Relaxed surfaces of VAlNi6 (Fm-3m)

Miller indices refer to the conventional cell with roughly a = 7.0 Å. A slab's termination, or an adsorbate's site, needn't be the most stable one. Unless it was free, the lattice is the bulk crystal's, which may come from another functional.

A (111) slab (3 Al, 18 Ni and 3 V atoms, net moment 0.6 μB), relaxed in r2SCAN with the first 12 atoms held:
24
Lattice="4.9728 0 0 -2.4864 4.3066 0 0 0 24.7107" pbc="T T F"
Al 0 2.871 5.977
Ni 1.232 0.711 6.076
Ni 3.74 0.711 6.076
Ni 2.486 2.884 6.076
V 0 0 7.941
Ni -1.24 2.155 8.08
Ni 1.24 2.155 8.08
Ni 0 4.303 8.08
Ni 0 1.436 10.09
Al 2.486 1.436 10.09
Ni -1.243 3.589 10.09
Ni 1.243 3.589 10.09
Ni 1.241 0.717 12.117
Ni 3.732 0.717 12.117
V 0 2.871 12.086
Ni 2.486 2.874 12.117
Ni -1.242 2.154 14.139
Ni 1.242 2.154 14.139
Ni 0 4.305 14.139
Al 0 0 14.158
Ni 0 1.43 16.153
V 2.486 1.436 16.157
Ni -1.248 3.592 16.153
Ni 1.248 3.592 16.153

A (111) slab with H added as an adsorbate (9 Al, 1 H, 54 Ni and 9 V atoms, net moment 1.4 μB), relaxed in r2SCAN with the first 36 atoms held:
73
Lattice="0 8.6132 0 -7.4592 4.3066 0 0 0 24.7107" pbc="T T F"
V -2.486 1.436 6.028
V -4.973 5.742 6.028
V 0 5.742 6.028
Ni 0 1.429 6.053
Ni -6.221 3.592 6.053
Ni -3.724 3.592 6.053
Ni -1.249 3.592 6.053
Ni -2.486 5.736 6.053
Ni -6.211 7.899 6.053
Ni -3.735 7.899 6.053
Ni -1.238 7.899 6.053
Ni -4.973 10.043 6.053
Al 0 0 8.052
Ni -3.729 2.153 8.063
Ni -1.244 2.153 8.063
Ni -4.973 4.308 8.063
Al -2.486 4.307 8.052
Ni 0 4.308 8.063
Ni -6.215 6.459 8.063
Ni -3.731 6.459 8.063
Ni -1.242 6.459 8.063
Al -4.973 8.613 8.052
Ni -2.486 8.614 8.063
Ni -6.217 10.766 8.063
Ni -1.243 0.718 10.09
V -4.973 2.871 10.09
Ni -2.486 2.871 10.09
V 0 2.871 10.09
Ni -6.216 5.024 10.09
Ni -3.73 5.024 10.09
Ni -1.243 5.024 10.09
Ni -4.973 7.178 10.09
V -2.486 7.178 10.09
Ni 0 7.178 10.09
Ni -6.216 9.331 10.09
Ni -3.73 9.331 10.09
Al -2.486 1.436 12.117
Ni -0.001 1.437 12.106
Ni -6.214 3.59 12.106
Ni -3.729 3.589 12.11
Ni -1.244 3.589 12.11
Al -4.972 5.742 12.117
Ni -2.486 5.741 12.11
Al -0.001 5.742 12.117
Ni -6.218 7.896 12.106
Ni -3.729 7.894 12.106
Ni -1.243 7.894 12.106
Ni -4.971 10.05 12.106
Ni -3.729 2.159 14.128
Ni -1.244 2.159 14.128
Ni -4.968 4.304 14.128
Ni -0.005 4.304 14.128
Ni -6.218 6.461 14.116
Ni -3.725 6.457 14.128
Ni -1.248 6.457 14.128
Ni -2.486 8.611 14.116
Ni -6.214 10.768 14.116
V -2.486 4.307 14.224
V 0 0 14.263
V -4.973 8.613 14.263
Ni -1.232 0.713 16.125
Ni -2.486 2.894 16.149
Ni -6.226 5.017 16.125
Ni -3.71 5.013 16.149
Ni -1.263 5.013 16.149
Ni -4.972 7.19 16.125
Ni -0.001 7.19 16.125
Ni -6.206 9.324 16.125
Ni -3.741 9.326 16.125
Al -7.446 7.17 16.203
Al -2.486 7.193 16.203
Al -4.986 11.477 16.203
H -2.486 4.307 17.098

A (111) slab with H added as an adsorbate (9 Al, 1 H, 54 Ni and 9 V atoms, net moment 1.2 μB), relaxed in r2SCAN with the first 36 atoms held:
73
Lattice="0 8.6132 0 -7.4592 4.3066 0 0 0 24.7107" pbc="T T F"
Al -4.973 2.871 5.977
Al 0 2.871 5.977
Al -2.486 7.178 5.977
Ni -1.232 0.711 6.076
Ni -2.486 2.884 6.076
Ni -6.227 5.018 6.076
Ni -3.719 5.018 6.076
Ni -1.254 5.018 6.076
Ni -4.973 7.19 6.076
Ni 0 7.19 6.076
Ni -6.205 9.325 6.076
Ni -3.74 9.325 6.076
V 0 0 7.941
V -2.486 4.307 7.941
V -4.973 8.613 7.941
Ni -3.733 2.155 8.08
Ni -1.24 2.155 8.08
Ni -4.973 4.303 8.08
Ni 0 4.303 8.08
Ni -6.219 6.462 8.08
Ni -3.726 6.462 8.08
Ni -1.247 6.462 8.08
Ni -2.486 8.609 8.08
Ni -6.213 10.768 8.08
Al -2.486 1.436 10.09
Ni 0 1.436 10.09
Ni -6.216 3.589 10.09
Ni -3.73 3.589 10.09
Ni -1.243 3.589 10.09
Al -4.973 5.742 10.09
Ni -2.486 5.742 10.09
Al 0 5.742 10.09
Ni -6.216 7.895 10.09
Ni -3.73 7.895 10.09
Ni -1.243 7.895 10.09
Ni -4.973 10.049 10.09
Ni -1.241 0.716 12.119
V -4.975 2.872 12.076
Ni -2.487 2.873 12.119
V 0 2.869 12.076
Ni -6.219 5.023 12.119
Ni -3.728 5.024 12.119
Ni -1.245 5.023 12.119
Ni -4.973 7.18 12.119
V -2.485 7.179 12.076
Ni 0 7.181 12.119
Ni -6.214 9.33 12.119
Ni -3.732 9.33 12.119
Ni -3.729 2.153 14.141
Ni -1.238 2.151 14.14
Ni -4.977 4.303 14.14
Ni 0 4.307 14.141
Ni -6.221 6.458 14.14
Ni -3.73 6.46 14.141
Ni -1.244 6.465 14.14
Ni -2.482 8.61 14.14
Ni -6.215 10.772 14.14
Al 0 0 14.164
Al -2.486 4.307 14.156
Al -4.973 8.613 14.156
V -2.511 1.449 16.129
Ni -3.726 3.593 16.148
Ni -1.249 3.59 16.148
Ni -2.485 5.737 16.148
V 0 5.714 16.129
V -4.949 5.756 16.129
Ni -6.211 7.897 16.148
Ni -3.734 7.899 16.148
Ni -4.974 10.043 16.148
Ni 0 1.431 16.178
Ni -6.22 3.591 16.178
Ni -1.239 7.898 16.178
H 0 0 17.103

A (111) slab with H added as an adsorbate (9 Al, 1 H, 54 Ni and 9 V atoms, net moment 1.2 μB), relaxed in r2SCAN with the first 36 atoms held:
73
Lattice="0 8.6132 0 -7.4592 4.3066 0 0 0 24.7107" pbc="T T F"
Al -4.973 2.871 5.977
Al 0 2.871 5.977
Al -2.486 7.178 5.977
Ni -1.232 0.711 6.076
Ni -2.486 2.884 6.076
Ni -6.227 5.018 6.076
Ni -3.719 5.018 6.076
Ni -1.254 5.018 6.076
Ni -4.973 7.19 6.076
Ni 0 7.19 6.076
Ni -6.205 9.325 6.076
Ni -3.74 9.325 6.076
V 0 0 7.941
V -2.486 4.307 7.941
V -4.973 8.613 7.941
Ni -3.733 2.155 8.08
Ni -1.24 2.155 8.08
Ni -4.973 4.303 8.08
Ni 0 4.303 8.08
Ni -6.219 6.462 8.08
Ni -3.726 6.462 8.08
Ni -1.247 6.462 8.08
Ni -2.486 8.609 8.08
Ni -6.213 10.768 8.08
Al -2.486 1.436 10.09
Ni 0 1.436 10.09
Ni -6.216 3.589 10.09
Ni -3.73 3.589 10.09
Ni -1.243 3.589 10.09
Al -4.973 5.742 10.09
Ni -2.486 5.742 10.09
Al 0 5.742 10.09
Ni -6.216 7.895 10.09
Ni -3.73 7.895 10.09
Ni -1.243 7.895 10.09
Ni -4.973 10.049 10.09
Ni -1.241 0.716 12.117
V -4.973 2.871 12.08
Ni -2.486 2.874 12.114
V -0.001 2.871 12.084
Ni -6.22 5.024 12.117
Ni -3.729 5.024 12.117
Ni -1.246 5.026 12.119
Ni -4.976 7.179 12.119
V -2.486 7.178 12.084
Ni -0.001 7.182 12.117
Ni -6.215 9.331 12.117
Ni -3.732 9.329 12.114
Ni -3.727 2.152 14.13
Ni -1.244 2.152 14.135
Ni -4.973 4.304 14.134
Ni 0 4.304 14.138
Ni -6.222 6.452 14.148
Ni -3.727 6.461 14.138
Ni -1.239 6.469 14.148
Ni -2.485 8.614 14.135
Ni -6.214 10.768 14.134
Al -0.001 0.001 14.165
Al -2.485 4.307 14.154
Al -4.973 8.612 14.154
Ni -6.19 3.574 16.14
Ni -3.71 3.587 16.147
Ni -1.243 3.599 16.145
V -4.957 5.741 16.146
Ni -2.486 5.736 16.146
Ni -6.211 7.898 16.146
Ni -3.738 7.89 16.145
V -7.45 10.035 16.146
Ni -4.961 10.033 16.147
V -2.499 1.443 16.156
Ni -7.438 5.739 16.174
Ni -1.23 7.879 16.174
H -1.004 0.58 17.161

A (111) slab with CO added as an adsorbate (9 Al, 1 C, 54 Ni, 1 O and 9 V atoms, net moment 0.7 μB), relaxed in r2SCAN with the first 36 atoms held:
74
Lattice="0 8.6132 0 -7.4592 4.3066 0 0 0 24.7107" pbc="T T F"
V -2.486 1.436 6.028
V -4.973 5.742 6.028
V 0 5.742 6.028
Ni 0 1.429 6.053
Ni -6.221 3.592 6.053
Ni -3.724 3.592 6.053
Ni -1.249 3.592 6.053
Ni -2.486 5.736 6.053
Ni -6.211 7.899 6.053
Ni -3.735 7.899 6.053
Ni -1.238 7.899 6.053
Ni -4.973 10.043 6.053
Al 0 0 8.052
Ni -3.729 2.153 8.063
Ni -1.244 2.153 8.063
Ni -4.973 4.308 8.063
Al -2.486 4.307 8.052
Ni 0 4.308 8.063
Ni -6.215 6.459 8.063
Ni -3.731 6.459 8.063
Ni -1.242 6.459 8.063
Al -4.973 8.613 8.052
Ni -2.486 8.614 8.063
Ni -6.217 10.766 8.063
Ni -1.243 0.718 10.09
V -4.973 2.871 10.09
Ni -2.486 2.871 10.09
V 0 2.871 10.09
Ni -6.216 5.024 10.09
Ni -3.73 5.024 10.09
Ni -1.243 5.024 10.09
Ni -4.973 7.178 10.09
V -2.486 7.178 10.09
Ni 0 7.178 10.09
Ni -6.216 9.331 10.09
Ni -3.73 9.331 10.09
Al -2.485 1.435 12.117
Ni 0 1.433 12.112
Ni -6.218 3.59 12.112
Ni -3.732 3.589 12.108
Ni -1.243 3.587 12.108
Al -4.974 5.741 12.117
Ni -2.485 5.744 12.108
Al 0 5.744 12.117
Ni -6.217 7.893 12.108
Ni -3.727 7.896 12.108
Ni -1.241 7.897 12.112
Ni -4.974 10.05 12.108
Ni -1.232 2.145 14.132
Ni -3.725 2.151 14.116
Ni -4.986 4.301 14.132
Ni 0 4.312 14.116
Ni -6.227 6.451 14.132
Ni -3.734 6.457 14.116
Ni -1.241 6.474 14.132
Ni -2.473 8.608 14.132
Ni -6.218 10.78 14.132
V 0 0 14.18
V -2.486 4.307 14.264
V -4.973 8.613 14.264
Ni -2.478 2.885 16.132
Ni -3.721 5.01 16.132
Ni -1.26 5.024 16.132
Ni -4.981 7.192 16.132
Ni -6.2 9.331 16.132
Ni -3.738 9.317 16.132
Ni -1.225 0.707 16.174
Al -4.937 2.85 16.188
Al 0 2.912 16.188
Ni -6.234 5.014 16.173
Al -2.522 7.157 16.188
Ni 0 7.199 16.174
C 0 0 17.493
O 0.001 0 18.671

A (111) slab with CO added as an adsorbate (9 Al, 1 C, 54 Ni, 1 O and 9 V atoms, net moment 0.3 μB), relaxed in r2SCAN with the first 36 atoms held:
74
Lattice="0 8.6132 0 -7.4592 4.3066 0 0 0 24.7107" pbc="T T F"
Al -4.973 2.871 5.977
Al 0 2.871 5.977
Al -2.486 7.178 5.977
Ni -1.232 0.711 6.076
Ni -2.486 2.884 6.076
Ni -6.227 5.018 6.076
Ni -3.719 5.018 6.076
Ni -1.254 5.018 6.076
Ni -4.973 7.19 6.076
Ni 0 7.19 6.076
Ni -6.205 9.325 6.076
Ni -3.74 9.325 6.076
V 0 0 7.941
V -2.486 4.307 7.941
V -4.973 8.613 7.941
Ni -3.733 2.155 8.08
Ni -1.24 2.155 8.08
Ni -4.973 4.303 8.08
Ni 0 4.303 8.08
Ni -6.219 6.462 8.08
Ni -3.726 6.462 8.08
Ni -1.247 6.462 8.08
Ni -2.486 8.609 8.08
Ni -6.213 10.768 8.08
Al -2.486 1.436 10.09
Ni 0 1.436 10.09
Ni -6.216 3.589 10.09
Ni -3.73 3.589 10.09
Ni -1.243 3.589 10.09
Al -4.973 5.742 10.09
Ni -2.486 5.742 10.09
Al 0 5.742 10.09
Ni -6.216 7.895 10.09
Ni -3.73 7.895 10.09
Ni -1.243 7.895 10.09
Ni -4.973 10.049 10.09
Ni -1.238 0.715 12.115
V -4.974 2.871 12.085
Ni -2.488 2.872 12.116
Ni -6.217 5.021 12.116
Ni -3.725 5.025 12.118
Ni -1.241 5.019 12.116
V -7.458 7.172 12.085
Ni -4.968 7.178 12.116
V -2.481 7.178 12.085
Ni -6.215 9.326 12.118
Ni -3.731 9.332 12.116
Ni -7.457 11.487 12.116
Ni -1.239 2.14 14.137
Ni -3.726 2.151 14.144
Ni -4.978 4.306 14.137
Ni -6.214 6.448 14.137
Ni -3.726 6.458 14.144
Ni -1.232 6.464 14.137
Ni -7.456 8.61 14.144
Ni -2.473 8.615 14.136
Ni -6.218 10.771 14.137
Al -7.455 4.304 14.161
Al -2.482 4.305 14.152
Al -4.969 8.61 14.152
Ni -3.729 3.598 16.144
Ni -1.251 3.583 16.147
Ni -2.477 5.738 16.148
V 0 5.683 16.142
V -4.922 5.771 16.142
Ni -6.208 7.889 16.148
Ni -3.728 7.904 16.147
Ni -4.981 10.043 16.144
V -2.535 1.463 16.153
Ni -6.22 3.591 16.203
Ni -7.458 5.737 16.201
Ni -1.238 7.896 16.201
C -0.013 0.007 17.51
O -0.006 8.616 18.691
